Relaxed point defects in ZnBe2Se3 (Cc)

Each is one defect in a periodic cell, named by the atoms that it adds and removes. Nearby atoms may have rearranged, and its site needn't be the most stable one. Unless it was free, the lattice is the bulk crystal's, which may come from another functional.

Rh in place of one Zn atom (Be16RhSe24Zn7, charge +3), loosely relaxed in HSE06:
48
Lattice="-5.3859 5.6612 6.1481 -5.3859 -5.6612 6.1481 7.6481 5.6612 6.1447" pbc="T T T"
Se 0.13 1.079 2.437
Zn -1.082 -1.078 3.069
Se -4.429 0.928 5.347
Se 2.035 0.929 5.305
Se -1.011 2.995 5.325
Se -4.282 -2.823 5.39
Se -1.026 -1.1 5.486
Se 2.28 4.59 5.487
Se -4.305 4.747 5.536
Be 1.138 2.808 6.136
Zn -2.124 0.98 6.156
Be 4.377 4.64 6.198
Be -2.054 4.804 6.177
Se -2.004 -2.975 8.423
Se -5.466 -0.916 8.404
Se -5.245 2.676 8.412
Se 1.229 2.687 8.385
Se -2.198 4.722 8.394
Se 4.27 4.725 8.454
Se -2.021 1.081 8.602
Se 1.212 6.758 8.576
Be 0.116 0.939 9.108
Be 3.306 2.812 9.148
Be -6.481 -2.689 9.228
Zn -3.162 -0.98 9.214
Be -6.423 0.951 9.201
Be -3.145 2.878 9.238
Zn 0.112 4.694 9.203
Be -3.043 6.582 9.226
Be 3.308 6.603 9.253
Se -0.036 0.928 11.449
Se -6.51 0.935 11.451
Se -3.082 2.976 11.484
Se 0.164 8.642 11.496
Se 0.133 4.584 11.634
Zn -1.007 6.643 12.241
Zn -4.21 0.988 12.307
Be -1.004 2.863 12.35
Be -4.256 4.7 12.281
Be 2.21 4.756 12.331
Be 2.223 8.418 12.333
Rh 2.153 0.991 12.398
Be -7.431 2.713 12.351
Se -4.359 4.723 14.53
Se -0.912 2.69 14.609
Se -0.897 6.75 14.681
Zn -2.065 4.736 15.282
Be -5.29 2.876 15.383

Si in place of one Zn atom (Be16Se24SiZn7, charge +2), loosely relaxed in r2SCAN:
48
Lattice="-5.3859 5.6612 6.1481 -5.3859 -5.6612 6.1481 7.6481 5.6612 6.1447" pbc="T T T"
Se 0.053 1.055 2.3
Zn -1.1 -1.07 3.052
Se -4.404 0.931 5.34
Se -0.999 2.977 5.302
Se -4.294 -2.791 5.383
Se -1.016 -1.084 5.453
Se 2.296 4.589 5.476
Se -4.314 4.692 5.487
Be 1.131 2.796 6.111
Si -5.386 -4.686 6.155
Zn -2.102 0.98 6.152
Be 4.382 4.636 6.2
Be -2.081 4.765 6.154
Se -2.028 -2.974 8.406
Se -5.462 -0.917 8.407
Se -5.266 2.679 8.414
Se 1.221 2.695 8.375
Se -2.208 4.723 8.377
Se 4.269 4.723 8.432
Se 1.206 6.746 8.547
Se -2.023 1.076 8.576
Be 0.108 0.942 9.141
Be -6.486 -2.716 9.202
Zn -3.156 -0.979 9.21
Be -6.447 0.946 9.214
Be 3.296 2.833 9.157
Be -3.151 2.872 9.232
Zn 0.093 4.695 9.179
Be -3.126 6.585 9.185
Be 3.298 6.609 9.234
Se -3.332 6.584 11.417
Se -6.517 0.931 11.458
Se 0.083 0.934 11.511
Se -3.07 2.967 11.485
Se 0.155 8.622 11.482
Se 0.13 4.601 11.606
Zn -1.036 6.638 12.241
Zn -4.217 0.975 12.282
Be -7.44 2.747 12.329
Be -0.993 2.863 12.343
Be -4.268 4.704 12.267
Be 2.191 4.771 12.337
Be 2.203 8.402 12.337
Se -4.357 4.725 14.522
Se -0.923 2.706 14.584
Se -0.914 6.751 14.669
Zn -2.077 4.731 15.259
Be -5.307 2.87 15.363

Si in place of one Zn atom (Be16Se24SiZn7), relaxed in r2SCAN:
48
Lattice="-5.3859 5.6612 6.1481 -5.3859 -5.6612 6.1481 7.6481 5.6612 6.1447" pbc="T T T"
Se 0.087 1.106 2.283
Zn -0.995 -0.879 3.028
Be -1.009 2.818 3.082
Se -4.433 0.921 5.344
Se -4.201 -2.666 5.406
Se -0.979 2.968 5.354
Se -1.004 -1.083 5.468
Se 2.263 4.573 5.496
Se -4.22 4.549 5.559
Zn -2.123 0.97 6.137
Be -5.418 -0.927 6.208
Be -5.407 2.757 6.211
Be 1.123 2.777 6.153
Be -2.085 4.722 6.2
Be 4.361 4.681 6.201
Se -2.028 -2.971 8.447
Se -5.474 -0.927 8.439
Se 1.209 2.712 8.422
Se -2.212 4.738 8.434
Se 4.309 4.736 8.431
Se -5.296 2.7 8.454
Se -2.065 1.084 8.555
Se 1.204 6.743 8.573
Zn -3.176 -0.974 9.221
Be -6.432 0.945 9.249
Be 0.045 0.941 9.226
Be -3.184 2.882 9.24
Be 3.351 2.894 9.234
Zn 0.072 4.698 9.231
Be -3.266 6.613 9.211
Be 3.314 6.596 9.236
Si 2.269 0.918 10.961
Se -6.526 0.924 11.502
Se -0.106 0.926 11.529
Se -3.101 2.977 11.507
Se -3.301 6.588 11.481
Se 0.156 8.631 11.514
Se 0.13 4.581 11.655
Zn -4.228 0.974 12.299
Be -4.279 4.724 12.292
Zn -1.014 6.638 12.278
Be -7.462 2.775 12.351
Be -1.015 2.817 12.36
Se -4.362 4.715 14.546
Se -0.897 2.68 14.599
Se -0.888 6.746 14.7
Zn -2.037 4.669 15.349
Be -5.319 2.872 15.393

Si in place of one Zn atom (Be16Se24SiZn7, charge -2), loosely relaxed in r2SCAN:
48
Lattice="-5.3859 5.6612 6.1481 -5.3859 -5.6612 6.1481 7.6481 5.6612 6.1447" pbc="T T T"
Zn -1.078 -0.875 2.093
Se 0.259 1.197 2.903
Be -0.988 2.912 3.178
Se -4.448 0.912 5.307
Se -4.104 -2.674 5.363
Se -0.93 -1.07 5.362
Se -1.041 3.005 5.439
Se 2.157 4.506 5.463
Se -4.262 4.633 5.527
Zn -2.123 0.884 6.024
Be -5.332 -1.02 6.131
Be 4.27 4.662 6.145
Be 1.087 2.731 6.207
Be -5.336 2.784 6.176
Be -2.162 4.775 6.214
Se -1.958 -2.931 8.434
Se -5.498 -0.927 8.398
Se -5.274 2.654 8.435
Se 4.134 4.686 8.396
Se -2.126 1.073 8.451
Se 1.2 2.632 8.465
Se -2.216 4.772 8.469
Se 1.191 6.735 8.561
Be -0.036 0.893 9.149
Zn -3.206 -0.989 9.191
Be -3.195 2.88 9.225
Zn 0.092 4.652 9.215
Be 3.299 6.573 9.223
Be -6.424 0.94 9.262
Be 3.341 2.856 9.334
Be -3.053 6.692 9.382
Se -0.381 0.824 11.308
Se -6.523 0.939 11.508
Se -3.12 2.972 11.493
Se 0.172 8.615 11.517
Se 0.172 4.505 11.639
Se -3.159 6.579 11.624
Zn -4.238 0.958 12.28
Be -1.018 2.722 12.279
Be -7.434 2.887 12.266
Be -4.287 4.726 12.294
Zn -0.874 6.592 12.361
Si 1.757 0.742 12.771
Se -0.862 2.638 14.572
Se -4.308 4.721 14.56
Se -0.888 6.728 14.761
Be -5.284 2.893 15.397
Zn -2.006 4.663 15.404

Si in place of one Zn atom (Be16Se24SiZn7, charge -4), loosely relaxed in r2SCAN:
48
Lattice="-5.3859 5.6612 6.1481 -5.3859 -5.6612 6.1481 7.6481 5.6612 6.1447" pbc="T T T"
Zn -0.942 -0.552 1.725
Se 0.317 1.273 2.549
Be -0.969 2.865 3.214
Se -4.488 0.874 5.263
Se -4.142 -2.688 5.41
Se -1.035 -1.012 5.374
Se -1.002 2.905 5.447
Se -4.124 4.503 5.508
Se 2.066 4.454 5.527
Zn -2.235 0.893 6.098
Be -5.311 2.735 6.099
Be -2.076 -2.757 6.151
Be -5.352 -0.999 6.153
Be 1.059 2.696 6.236
Be -2.091 4.696 6.192
Be 4.975 4.886 6.294
Se -5.428 2.813 8.333
Se -5.524 -0.884 8.439
Se -2.303 1.141 8.426
Se 4.268 4.732 8.433
Se -1.965 -2.891 8.466
Se 1.247 2.616 8.547
Se -2.206 4.755 8.459
Se 1.186 6.72 8.521
Be -6.477 1.013 9.237
Be -3.371 2.903 9.203
Be 3.311 6.558 9.184
Zn -3.223 -0.913 9.286
Be 3.375 2.904 9.34
Zn 0.088 4.624 9.252
Be -3.072 6.668 9.349
Be 0.727 0.8 9.819
Se -1.022 0.921 11.235
Se -3.348 3.063 11.417
Se -6.578 0.946 11.493
Se 0.196 8.594 11.493
Se -3.223 6.571 11.586
Se 0.176 4.492 11.679
Si 1.337 0.89 11.943
Zn -4.247 0.968 12.195
Be -4.412 4.742 12.27
Zn -0.93 6.582 12.331
Be -0.119 2.433 12.544
Se -0.798 2.615 14.644
Se -4.29 4.711 14.59
Se -0.932 6.736 14.743
Be -5.273 2.886 15.395
Zn -1.99 4.618 15.406

Si in place of one Zn atom (Be16Se24SiZn7, charge -3, atomic moments summing to 0.5 μB), relaxed in r2SCAN:
48
Lattice="-5.3859 5.6612 6.1481 -5.3859 -5.6612 6.1481 7.6481 5.6612 6.1447" pbc="T T T"
Zn -1.108 -0.758 2.029
Se 0.309 1.277 2.776
Be -1.004 2.916 3.229
Se -0.999 -1.06 5.324
Se -4.449 0.898 5.303
Se -4.157 -2.719 5.411
Se -0.979 2.971 5.468
Se 2.149 4.499 5.479
Se -4.189 4.567 5.511
Zn -2.144 0.897 6.022
Be -5.33 -0.997 6.14
Be -5.312 2.784 6.135
Be 4.279 4.651 6.139
Be 1.115 2.712 6.215
Be -2.145 4.726 6.186
Se -1.95 -2.914 8.432
Se -5.511 -0.893 8.424
Se -2.182 1.091 8.425
Se -5.341 2.732 8.386
Se 4.109 4.664 8.408
Se 1.186 2.614 8.476
Se -2.209 4.769 8.454
Se 1.182 6.723 8.543
Be -0.076 0.868 9.115
Zn -3.213 -0.976 9.208
Be -3.27 2.916 9.244
Zn 0.082 4.633 9.246
Be 3.288 6.567 9.223
Be -6.457 0.985 9.252
Be 3.31 2.835 9.358
Be -3.029 6.688 9.362
Se -0.515 0.797 11.225
Se -3.182 3.002 11.438
Se -6.537 0.931 11.496
Se 0.17 8.591 11.512
Se -3.181 6.561 11.594
Se 0.201 4.479 11.674
Zn -4.227 1.015 12.229
Be -4.345 4.673 12.223
Be -7.456 2.872 12.26
Zn -0.896 6.55 12.35
Be -0.075 2.471 12.635
Si 1.504 1.003 12.82
Se -4.334 4.716 14.518
Se -0.872 2.658 14.687
Se -0.923 6.725 14.755
Be -5.276 2.895 15.388
Zn -2.05 4.654 15.427

Si in place of one Zn atom (Be16Se24SiZn7, charge -1, atomic moments summing to 0.5 μB), relaxed in r2SCAN:
48
Lattice="-5.3859 5.6612 6.1481 -5.3859 -5.6612 6.1481 7.6481 5.6612 6.1447" pbc="T T T"
Zn -1.061 -0.908 2.654
Se 0.242 1.271 2.672
Se -0.989 -1.074 5.335
Se -4.439 0.865 5.317
Se -4.248 -2.784 5.409
Se -0.985 2.983 5.403
Se -4.172 4.487 5.467
Se 2.205 4.554 5.464
Be -2.143 -2.822 6.101
Be -5.363 -1.033 6.137
Zn -2.128 0.923 6.065
Be -5.336 2.719 6.163
Be 1.13 2.762 6.182
Be -2.106 4.741 6.201
Be 4.309 4.702 6.158
Si 7.177 5.929 6.642
Se -1.968 -2.911 8.406
Se -5.498 -0.897 8.404
Se -5.254 2.648 8.421
Se 1.208 2.68 8.439
Se 4.178 4.705 8.413
Se -2.214 4.769 8.446
Se -2.082 1.077 8.492
Se 1.195 6.753 8.555
Zn -3.204 -0.973 9.193
Be 0.018 0.941 9.176
Be -3.177 2.877 9.224
Zn 0.088 4.686 9.226
Be 3.299 6.585 9.229
Be -6.419 -2.706 9.3
Be -6.438 0.95 9.254
Be 3.309 2.863 9.347
Be -3.064 6.695 9.314
Se -0.246 0.916 11.386
Se -6.538 0.934 11.495
Se -3.118 2.98 11.488
Se 0.177 8.643 11.501
Se 0.141 4.569 11.645
Se -3.212 6.593 11.55
Zn -4.251 0.973 12.278
Be -1.023 2.789 12.299
Be -4.302 4.727 12.258
Zn -0.925 6.644 12.333
Se -4.332 4.75 14.532
Se -0.881 2.664 14.57
Se -0.905 6.756 14.741
Zn -2.023 4.693 15.339
Be -5.286 2.908 15.381

Si in place of one Zn atom (Be32Se48SiZn15, charge +1, atomic moments summing to 0.6 μB), relaxed in r2SCAN:
96
Lattice="4.2548 0 -12.2945 -13.0339 0 0.0034 -6.517 11.3224 0.0017" pbc="T T T"
Zn -2.247 0.984 -12.278
Be -5.447 2.79 -12.252
Be 0.977 2.829 -12.252
Be -2.258 4.716 -12.277
Be -8.806 4.788 -12.253
Zn -5.531 6.62 -12.277
Zn -12.046 6.656 -12.278
Be -8.769 8.447 -12.272
Be -5.547 10.333 -12.251
Be -11.975 10.375 -12.262
Be -2.283 8.373 -12.247
Se -8.714 1.055 -10.032
Se -5.415 2.704 -10.011
Se 1.066 2.706 -10.01
Se -8.877 4.75 -10.019
Se -2.363 4.73 -10.026
Se -2.167 8.33 -10.005
Se -8.686 8.351 -10.013
Se -12.113 10.381 -10.027
Se -5.636 10.39 -10.015
Se -2.187 1.073 -9.864
Se -11.963 6.741 -9.865
Se -5.45 6.732 -9.865
Be -6.534 0.932 -9.257
Be -9.861 2.908 -9.25
Be -0.074 0.944 -9.196
Be -3.3 2.876 -9.188
Zn -6.581 4.689 -9.202
Zn -0.08 4.707 -9.201
Be -9.846 6.614 -9.195
Be -3.332 6.585 -9.196
Be -13.083 8.532 -9.19
Be -6.582 8.526 -9.189
Zn -9.82 10.335 -9.197
Zn -3.348 10.291 -9.237
Se -6.695 0.925 -7.006
Se -9.747 2.944 -6.984
Se -9.942 6.585 -6.95
Se -3.427 6.588 -6.95
Se -0.171 0.927 -6.946
Se -3.235 2.969 -6.933
Se -13.011 8.626 -6.938
Se -6.498 8.627 -6.934
Se -13.033 4.585 -6.786
Se -6.512 4.588 -6.793
Se -9.77 10.243 -6.785
Se -16.285 10.262 -6.82
Zn -4.393 0.977 -6.155
Be -7.635 2.78 -6.155
Be -10.904 4.71 -6.158
Be -14.162 10.381 -6.153
Zn -10.912 0.982 -6.137
Be -1.123 2.783 -6.126
Be -4.389 4.722 -6.134
Zn -14.167 6.64 -6.136
Zn -7.65 6.638 -6.136
Be -10.898 8.438 -6.126
Be -4.38 8.449 -6.145
Be -7.649 10.38 -6.13
Se -7.556 2.688 -3.887
Se -1.042 2.703 -3.851
Se -10.996 4.729 -3.891
Se -4.491 4.736 -3.881
Se -10.818 8.351 -3.865
Se -4.294 8.359 -3.874
Se -14.26 10.399 -3.894
Se -7.749 10.391 -3.865
Se -10.835 1.073 -3.712
Se -4.321 1.071 -3.727
Se -14.093 6.738 -3.723
Se -7.578 6.734 -3.72
Be -8.7 0.941 -3.071
Be -2.195 0.942 -3.091
Be -11.957 2.885 -3.083
Be -5.444 2.88 -3.067
Zn -8.703 4.674 -3.074
Zn -2.203 4.699 -3.065
Be -11.971 6.599 -3.072
Be -5.456 6.603 -3.072
Be -15.212 8.545 -3.067
Be -8.709 8.527 -3.053
Zn -11.971 10.334 -3.068
Zn -5.452 10.337 -3.089
Se -8.8 0.928 -0.807
Se -2.348 0.926 -0.78
Se -5.365 2.969 -0.799
Se -11.838 3.066 -0.77
Se -12.07 6.601 -0.814
Se -5.552 6.575 -0.814
Se -15.128 8.624 -0.801
Se -8.629 8.613 -0.784
Se -8.626 4.59 -0.656
Se -15.164 4.601 -0.643
Se -18.38 10.156 -0.628
Se -11.902 10.248 -0.649
Si -12.999 0.967 -0.14

Si in place of one Zn atom (Be16Se24SiZn7, charge +2), relaxed in HSE06:
48
Lattice="-5.3859 5.6612 6.1481 -5.3859 -5.6612 6.1481 7.6481 5.6612 6.1447" pbc="T T T"
Se 0.054 1.071 2.31
Zn -1.095 -1.076 3.053
Se -4.412 0.932 5.341
Se -0.996 2.987 5.295
Se -4.291 -2.781 5.372
Se -1.015 -1.1 5.465
Se 2.305 4.583 5.475
Se -4.306 4.686 5.493
Be 1.132 2.798 6.103
Si -5.384 -4.687 6.155
Zn -2.099 0.982 6.162
Be 4.382 4.634 6.208
Be -2.081 4.766 6.154
Se -2.021 -2.982 8.405
Se -5.476 -0.912 8.405
Se -5.259 2.662 8.412
Se 1.222 2.685 8.362
Se -2.209 4.722 8.373
Se 4.258 4.72 8.438
Se -2.01 1.086 8.594
Se 1.212 6.758 8.556
Be 0.117 0.942 9.146
Be 3.292 2.828 9.147
Be -6.493 -2.708 9.198
Zn -3.159 -0.975 9.202
Be -6.452 0.947 9.217
Be -3.148 2.876 9.228
Zn 0.095 4.693 9.183
Be -3.127 6.583 9.178
Be 3.295 6.607 9.239
Se -3.35 6.584 11.407
Se -6.517 0.928 11.457
Se 0.076 0.935 11.517
Se -3.061 2.976 11.475
Se 0.156 8.63 11.479
Se 0.131 4.592 11.617
Zn -1.042 6.641 12.234
Zn -4.208 0.983 12.282
Be -7.442 2.735 12.332
Be -0.993 2.861 12.347
Be -4.268 4.7 12.261
Be 2.187 4.772 12.339
Be 2.2 8.405 12.338
Se -4.37 4.724 14.511
Se -0.927 2.697 14.585
Se -0.908 6.757 14.668
Zn -2.077 4.732 15.261
Be -5.306 2.873 15.365

Si in place of one Zn atom (Be16Se24SiZn7, charge +1, atomic moments summing to 0.6 μB), relaxed in HSE06:
48
Lattice="-5.3859 5.6612 6.1481 -5.3859 -5.6612 6.1481 7.6481 5.6612 6.1447" pbc="T T T"
Se 0.081 1.077 2.277
Zn -1.083 -1.025 3.03
Se -4.447 0.931 5.316
Se -0.97 2.957 5.29
Se -4.165 -2.654 5.361
Se -0.981 -1.072 5.453
Se -4.211 4.569 5.506
Se 2.247 4.551 5.472
Zn -2.138 0.979 6.124
Be 1.129 2.763 6.133
Be -2.071 4.719 6.149
Be 4.329 4.666 6.167
Se -2.015 -2.974 8.403
Se -5.49 -0.918 8.391
Se -5.284 2.667 8.406
Se 1.223 2.664 8.404
Se -2.208 4.722 8.379
Se 4.26 4.729 8.406
Se 1.201 6.756 8.547
Se -2.054 1.091 8.551
Be -6.466 -2.753 9.18
Zn -3.179 -0.976 9.197
Be -6.462 0.942 9.221
Be 0.049 0.938 9.202
Be -3.178 2.881 9.219
Be 3.319 2.861 9.198
Zn 0.096 4.682 9.195
Be -3.15 6.593 9.171
Be 3.293 6.606 9.216
Se -3.313 6.586 11.418
Se -6.537 0.924 11.462
Se -0.157 0.914 11.485
Se -3.111 2.989 11.47
Se 0.153 8.642 11.483
Se 0.135 4.56 11.626
Si 2.26 0.984 12.177
Zn -4.231 0.975 12.268
Be -7.433 2.78 12.315
Be -1.042 2.817 12.316
Be -4.259 4.728 12.276
Be 2.221 4.749 12.313
Zn -1.006 6.633 12.251
Be 2.227 8.418 12.318
Se -4.367 4.74 14.534
Se -0.922 2.687 14.566
Se -0.921 6.753 14.689
Zn -2.068 4.706 15.32
Be -5.305 2.882 15.371

Si in place of one Zn atom (Be16Se24SiZn7), relaxed in HSE06:
48
Lattice="-5.3859 5.6612 6.1481 -5.3859 -5.6612 6.1481 7.6481 5.6612 6.1447" pbc="T T T"
Se 0.097 1.122 2.254
Zn -0.984 -0.873 3.03
Be -1.003 2.816 3.08
Se -4.444 0.918 5.343
Se -4.202 -2.672 5.408
Se -0.972 2.979 5.35
Se -0.997 -1.097 5.478
Se 2.271 4.564 5.499
Se -4.221 4.558 5.569
Zn -2.121 0.972 6.137
Be -5.421 -0.932 6.208
Be -5.403 2.761 6.204
Be 1.125 2.777 6.158
Be -2.089 4.721 6.2
Be 4.361 4.679 6.206
Se -2.026 -2.987 8.444
Se -5.489 -0.927 8.434
Se -5.292 2.693 8.446
Se 1.22 2.696 8.423
Se -2.231 4.743 8.429
Se 4.307 4.741 8.434
Se -2.061 1.094 8.565
Se 1.209 6.753 8.579
Zn -3.178 -0.98 9.213
Be -6.434 0.947 9.249
Be 0.042 0.942 9.227
Be -3.185 2.886 9.239
Be 3.354 2.898 9.234
Zn 0.068 4.692 9.222
Be -3.275 6.614 9.215
Be 3.311 6.599 9.239
Si 2.265 0.917 10.95
Se -6.54 0.922 11.5
Se -0.11 0.926 11.531
Se -3.097 2.988 11.502
Se -3.311 6.588 11.482
Se 0.161 8.644 11.508
Se 0.136 4.572 11.658
Zn -4.229 0.978 12.3
Be -4.278 4.723 12.302
Zn -1.011 6.642 12.284
Be -7.462 2.77 12.353
Be -1.014 2.818 12.361
Se -0.883 2.66 14.592
Se -4.368 4.72 14.553
Se -0.89 6.752 14.721
Zn -2.034 4.653 15.348
Be -5.319 2.876 15.391

Si in place of one Zn atom (Be16Se24SiZn7, charge -1, atomic moments summing to 0.5 μB), relaxed in HSE06:
48
Lattice="-5.3859 5.6612 6.1481 -5.3859 -5.6612 6.1481 7.6481 5.6612 6.1447" pbc="T T T"
Zn -1.056 -0.922 2.663
Se 0.244 1.275 2.661
Se -0.979 -1.088 5.334
Se -4.452 0.871 5.316
Se -4.251 -2.788 5.412
Se -0.978 2.995 5.393
Se -4.17 4.486 5.481
Se 2.219 4.543 5.478
Be -2.148 -2.82 6.098
Be -5.358 -1.035 6.135
Zn -2.123 0.924 6.053
Be -5.336 2.723 6.168
Be 1.13 2.761 6.184
Be -2.104 4.741 6.201
Be 4.314 4.708 6.164
Si 7.176 5.931 6.632
Se -1.965 -2.926 8.401
Se -5.508 -0.898 8.398
Se -5.247 2.633 8.424
Se 1.217 2.668 8.438
Se 4.175 4.713 8.416
Se -2.227 4.77 8.442
Se -2.077 1.091 8.493
Se 1.197 6.763 8.559
Zn -3.199 -0.974 9.196
Be 0.016 0.94 9.174
Be -3.174 2.88 9.228
Zn 0.086 4.68 9.226
Be 3.296 6.59 9.231
Be -6.417 -2.709 9.294
Be -6.443 0.947 9.255
Be -3.07 6.694 9.315
Be 3.312 2.871 9.352
Se -0.247 0.917 11.381
Se -6.552 0.938 11.493
Se -3.113 2.995 11.487
Se -3.227 6.592 11.546
Se 0.182 8.658 11.5
Se 0.152 4.55 11.653
Zn -4.25 0.978 12.274
Be -1.023 2.782 12.3
Be -4.304 4.728 12.262
Zn -0.926 6.639 12.326
Se -4.344 4.748 14.531
Se -0.879 2.659 14.569
Se -0.904 6.772 14.746
Zn -2.03 4.696 15.342
Be -5.29 2.908 15.382

Si in place of one Zn atom (Be16Se24SiZn7, charge -2), relaxed in HSE06:
48
Lattice="-5.3859 5.6612 6.1481 -5.3859 -5.6612 6.1481 7.6481 5.6612 6.1447" pbc="T T T"
Zn -1.089 -0.882 2.095
Se 0.252 1.203 2.889
Be -0.984 2.917 3.171
Se -0.919 -1.084 5.348
Se -4.459 0.913 5.309
Se -4.101 -2.666 5.367
Se -1.028 3.011 5.426
Se 2.175 4.492 5.475
Se -4.254 4.614 5.54
Zn -2.116 0.885 6.021
Be -5.328 -1.021 6.13
Be 1.09 2.731 6.208
Be -5.334 2.78 6.177
Be 4.276 4.671 6.153
Be -2.159 4.765 6.213
Se -1.958 -2.94 8.429
Se -5.506 -0.921 8.393
Se -5.269 2.642 8.436
Se 4.117 4.691 8.397
Se -2.119 1.086 8.463
Se 1.206 2.627 8.464
Se -2.229 4.771 8.464
Se 1.193 6.748 8.56
Zn -3.204 -0.99 9.196
Be -0.033 0.897 9.16
Be -3.194 2.883 9.232
Zn 0.088 4.655 9.226
Be 3.293 6.579 9.227
Be -6.431 0.938 9.264
Be 3.341 2.861 9.344
Be -3.063 6.693 9.377
Se -0.375 0.83 11.319
Se -6.54 0.94 11.506
Se -3.116 2.983 11.498
Se 0.175 8.627 11.515
Se -3.181 6.578 11.615
Se 0.18 4.491 11.654
Zn -4.24 0.953 12.271
Be -1.019 2.72 12.281
Be -7.437 2.89 12.264
Be -4.291 4.726 12.299
Zn -0.88 6.589 12.348
Si 1.784 0.746 12.739
Se -0.854 2.624 14.566
Se -4.321 4.72 14.562
Se -0.888 6.742 14.762
Be -5.289 2.892 15.399
Zn -2.004 4.658 15.403

Si in place of one Zn atom (Be16Se24SiZn7, charge -3, atomic moments summing to 0.5 μB), relaxed in HSE06:
48
Lattice="-5.3859 5.6612 6.1481 -5.3859 -5.6612 6.1481 7.6481 5.6612 6.1447" pbc="T T T"
Zn -1.1 -0.782 2.049
Se 0.309 1.285 2.775
Be -0.998 2.919 3.231
Se -0.993 -1.071 5.303
Se -4.462 0.894 5.303
Se -4.172 -2.728 5.413
Se -0.971 2.987 5.463
Se 2.166 4.489 5.491
Se -4.2 4.568 5.534
Zn -2.141 0.9 6.012
Be -2.083 -2.784 6.1
Be -5.329 -1.003 6.137
Be -5.311 2.781 6.13
Be 4.285 4.657 6.142
Be 1.116 2.71 6.213
Be -2.154 4.727 6.187
Se -1.951 -2.924 8.42
Se -5.521 -0.894 8.419
Se -2.175 1.107 8.434
Se -5.332 2.71 8.378
Se 4.102 4.667 8.407
Se 1.191 2.607 8.471
Se -2.23 4.769 8.45
Se 1.186 6.735 8.54
Be -0.074 0.871 9.125
Zn -3.21 -0.976 9.211
Be -3.273 2.918 9.249
Zn 0.077 4.636 9.243
Be 3.285 6.567 9.226
Be -6.46 0.98 9.254
Be 3.309 2.842 9.364
Be -3.032 6.69 9.362
Se -0.521 0.806 11.235
Se -3.157 3.016 11.434
Se -6.552 0.936 11.496
Se 0.175 8.606 11.505
Se -3.198 6.553 11.59
Se 0.21 4.471 11.675
Zn -4.22 1.02 12.222
Be -4.349 4.664 12.217
Zn -0.892 6.556 12.347
Be -0.056 2.47 12.643
Si 1.518 1.005 12.822
Se -4.35 4.715 14.512
Se -0.858 2.642 14.691
Se -0.922 6.738 14.762
Be -5.283 2.893 15.385
Zn -2.057 4.653 15.437

Si in place of one Zn atom (Be16Se24SiZn7, charge -4), relaxed in HSE06:
48
Lattice="-5.3859 5.6612 6.1481 -5.3859 -5.6612 6.1481 7.6481 5.6612 6.1447" pbc="T T T"
Zn -0.935 -0.565 1.74
Se 0.316 1.293 2.52
Be -0.967 2.869 3.214
Se -4.497 0.866 5.26
Se -4.155 -2.703 5.418
Se -1.03 -1.031 5.368
Se -0.995 2.92 5.448
Se -4.135 4.508 5.538
Se 2.104 4.455 5.544
Zn -2.23 0.896 6.097
Be -5.306 2.73 6.095
Be -2.088 -2.759 6.151
Be -5.35 -1.008 6.151
Be 1.068 2.708 6.231
Be -2.099 4.698 6.195
Be 4.976 4.895 6.289
Se -5.427 2.796 8.325
Se -5.542 -0.887 8.431
Se 4.255 4.734 8.421
Se -1.972 -2.897 8.467
Se -2.286 1.165 8.451
Se 1.262 2.602 8.542
Se -2.223 4.756 8.457
Se 1.188 6.726 8.525
Be -6.48 1.008 9.241
Be -3.379 2.908 9.201
Be 3.309 6.56 9.185
Zn -3.229 -0.903 9.288
Be 3.38 2.907 9.348
Zn 0.09 4.615 9.256
Be -3.084 6.669 9.341
Be 0.738 0.794 9.814
Se -1.021 0.921 11.22
Se -3.327 3.066 11.407
Se -6.595 0.951 11.492
Se 0.21 8.618 11.484
Se -3.241 6.57 11.579
Se 0.18 4.482 11.689
Si 1.33 0.884 11.937
Zn -4.25 0.971 12.193
Be -4.41 4.732 12.265
Zn -0.934 6.597 12.328
Be -0.116 2.427 12.545
Se -0.787 2.605 14.644
Se -4.289 4.706 14.588
Se -0.93 6.743 14.752
Be -5.276 2.886 15.39
Zn -1.989 4.615 15.429
